Relaxed structures: F-43m ZnSe(110) on Ima2 Sr2In2O5(100)

3 cells of ZnSe(110) on 2 of Sr2In2O5(100), with [001] along [001]; the film is strained by +3.1% and +1.2% in the plane and −1.5% along its normal. The learned potential PET-MAD placed the film on the substrate, for up to three pairs of terminations. DFT then relaxed up to 6 Å on each side of the interface, with the rest of the substrate held and the rest of the film rigid, and the same atoms of each slab alone.

The interface (24 In, 60 O, 30 Se, 24 Sr and 30 Zn atoms), relaxed in r2SCAN+rVV10:
168
Lattice="5.8194 0 0 0 12.1175 0 0 0 57.6" pbc="T T F"
O 2.901 3.75 7.224
O 2.901 9.808 7.224
In 2.843 5.621 7.558
In 2.843 11.68 7.558
O 2.644 0.558 9.242
O 2.644 6.617 9.242
O 5.486 2.569 9.434
O 5.486 8.628 9.434
Sr 3.045 2.961 9.618
Sr 3.045 9.02 9.618
Sr 0.003 0.275 9.914
Sr 0.003 6.334 9.914
O 1.442 4.578 11.245
O 1.442 10.637 11.245
O 4.338 4.659 11.257
O 4.338 10.718 11.257
In 5.775 3.071 11.446
In 5.775 9.13 11.446
In 2.863 0.038 11.589
In 2.863 6.096 11.589
O 1.397 1.531 11.794
O 1.397 7.59 11.794
O 4.327 1.492 11.875
O 4.327 7.551 11.875
Sr 2.935 3.174 13.21
Sr 0.026 5.915 13.21
Sr 2.935 9.232 13.21
Sr 0.026 11.973 13.21
O 5.522 3.508 13.704
O 2.612 5.58 13.704
O 5.522 9.567 13.704
O 2.612 11.639 13.704
In 3.099 0.377 15.476
O 5.189 0.711 15.476
O 2.279 2.318 15.476
In 0.189 2.652 15.476
In 3.099 6.436 15.476
O 5.189 6.77 15.476
O 2.279 8.377 15.476
In 0.189 8.711 15.476
O 5.522 3.508 17.247
O 2.612 5.58 17.247
O 5.522 9.567 17.247
O 2.612 11.639 17.247
Sr 2.935 3.174 17.741
Sr 0.026 5.915 17.741
Sr 2.935 9.232 17.741
Sr 0.026 11.973 17.741
O 4.338 1.479 19.172
O 1.429 1.55 19.172
O 4.338 7.538 19.172
O 1.429 7.609 19.172
In 2.86 0 19.439
In 5.77 3.029 19.439
In 2.86 6.059 19.439
In 5.77 9.088 19.439
O 1.429 4.509 19.706
O 4.338 4.579 19.706
O 1.429 10.568 19.706
O 4.338 10.638 19.706
Sr 0.026 0.144 21.137
Sr 2.935 2.885 21.137
Sr 0.026 6.203 21.137
Sr 2.935 8.944 21.137
O 2.612 0.479 21.631
O 5.522 2.551 21.631
O 2.612 6.537 21.631
O 5.522 8.61 21.631
In 0.189 3.407 23.402
O 2.279 3.741 23.402
O 5.189 5.347 23.402
In 3.099 5.682 23.402
In 0.189 9.465 23.402
O 2.279 9.8 23.402
O 5.189 11.406 23.402
In 3.099 11.74 23.402
O 2.612 0.479 25.174
O 5.522 2.551 25.174
O 2.612 6.537 25.174
O 5.522 8.61 25.174
Sr 5.806 0.186 25.693
Sr 2.913 2.876 25.689
Sr 0.073 6.155 25.655
Sr 2.953 8.916 25.655
O 1.465 10.487 26.824
O 1.44 4.54 27.036
O 4.401 4.658 27.103
In 5.806 9.098 27.229
In 5.742 3.062 27.358
In 2.904 6.08 27.38
In 2.758 12.081 27.373
O 1.318 1.506 27.503
O 4.402 10.663 27.478
O 4.2 1.544 27.572
O 1.44 7.641 27.685
O 4.374 7.638 27.801
Sr 2.739 3.06 29.128
Sr 0.147 5.859 29.124
Sr 5.599 0.228 29.22
Sr 2.94 9.249 29.234
O 2.662 5.522 29.444
O 2.112 11.595 29.408
O 0.207 3.374 29.527
O 4.048 1.711 30.777
O 4.392 10.646 30.881
O 1.663 7.923 31.091
In 2.97 0.019 31.205
Zn 5.547 2.772 31.287
In 3.03 6.184 31.325
Se 1.03 4.585 32.532
Zn 5.407 10.524 32.467
Se 0.916 0.523 32.64
Se 0.854 8.367 32.66
Zn 5.168 6.354 32.777
Se 3.917 2.452 34.381
Se 3.87 10.532 34.466
Zn 2.448 0.549 34.627
Zn 2.388 4.309 34.62
Zn 2.504 8.5 34.607
Se 3.784 6.422 34.767
Zn 5.212 2.429 36.432
Se 0.907 0.43 36.522
Se 0.895 4.413 36.545
Se 0.919 8.524 36.486
Zn 5.293 10.544 36.493
Zn 5.387 6.463 36.597
Zn 2.394 0.416 38.478
Se 3.826 2.435 38.478
Zn 2.394 4.455 38.478
Se 3.826 6.475 38.478
Zn 2.394 8.495 38.478
Se 3.826 10.514 38.478
Se 0.916 0.416 40.443
Zn 5.304 2.436 40.443
Se 0.916 4.455 40.443
Zn 5.304 6.475 40.443
Se 0.916 8.494 40.443
Zn 5.304 10.514 40.443
Zn 2.394 0.416 42.409
Se 3.826 2.435 42.408
Zn 2.394 4.455 42.409
Se 3.826 6.475 42.408
Zn 2.394 8.495 42.409
Se 3.826 10.514 42.408
Se 0.916 0.416 44.373
Zn 5.304 2.436 44.374
Se 0.916 4.455 44.373
Zn 5.304 6.475 44.374
Se 0.916 8.494 44.373
Zn 5.304 10.514 44.374
Zn 2.403 0.422 46.315
Se 3.84 2.441 46.349
Zn 2.403 4.461 46.315
Se 3.84 6.48 46.349
Zn 2.403 8.5 46.315
Se 3.84 10.519 46.349
Se 0.912 0.425 48.291
Se 0.912 4.464 48.291
Se 0.912 8.503 48.291
Zn 5.299 2.445 48.369
Zn 5.299 6.484 48.369
Zn 5.299 10.524 48.369
Zn 2.809 0.426 49.765
Zn 2.809 4.465 49.765
Zn 2.809 8.505 49.765
Se 3.929 2.445 50.382
Se 3.929 6.485 50.382
Se 3.929 10.524 50.382

The strained slab of F-43m ZnSe(110) alone (30 Se and 30 Zn atoms), relaxed in r2SCAN+rVV10:
60
Lattice="5.8194 0 0 0 12.1175 0 0 0 32" pbc="T T F"
Se 1.026 0.422 7.043
Se 1.026 4.46 7.044
Se 1.026 8.5 7.044
Zn 5.726 2.441 7.66
Zn 5.727 6.481 7.662
Zn 5.728 10.52 7.662
Zn 2.396 0.42 9.056
Se 3.828 2.438 9.135
Zn 2.397 4.459 9.056
Se 3.829 6.478 9.136
Zn 2.397 8.498 9.057
Se 3.828 10.516 9.137
Se 0.938 0.416 11.077
Zn 5.319 2.435 11.111
Se 0.938 4.456 11.077
Zn 5.319 6.476 11.112
Se 0.938 8.494 11.076
Zn 5.32 10.514 11.112
Zn 2.399 0.411 13.053
Se 3.83 2.43 13.053
Zn 2.399 4.45 13.053
Se 3.83 6.469 13.053
Zn 2.399 8.489 13.053
Se 3.83 10.508 13.053
Se 0.921 0.41 15.018
Zn 5.308 2.43 15.018
Se 0.921 4.45 15.018
Zn 5.308 6.47 15.018
Se 0.921 8.489 15.018
Zn 5.308 10.509 15.018
Zn 2.399 0.411 16.984
Se 3.83 2.43 16.983
Zn 2.399 4.45 16.984
Se 3.83 6.469 16.983
Zn 2.399 8.489 16.984
Se 3.83 10.508 16.983
Se 0.921 0.41 18.949
Zn 5.308 2.43 18.949
Se 0.921 4.45 18.949
Zn 5.308 6.47 18.949
Se 0.921 8.489 18.949
Zn 5.308 10.509 18.949
Zn 2.408 0.417 20.89
Se 3.845 2.436 20.925
Zn 2.408 4.456 20.89
Se 3.845 6.475 20.925
Zn 2.408 8.495 20.89
Se 3.845 10.514 20.925
Se 0.917 0.419 22.866
Zn 5.304 2.44 22.945
Se 0.917 4.459 22.866
Zn 5.304 6.479 22.945
Se 0.917 8.498 22.866
Zn 5.304 10.518 22.945
Zn 2.814 0.421 24.341
Zn 2.814 4.46 24.341
Zn 2.814 8.499 24.341
Se 3.933 2.44 24.957
Se 3.933 6.479 24.957
Se 3.933 10.518 24.957
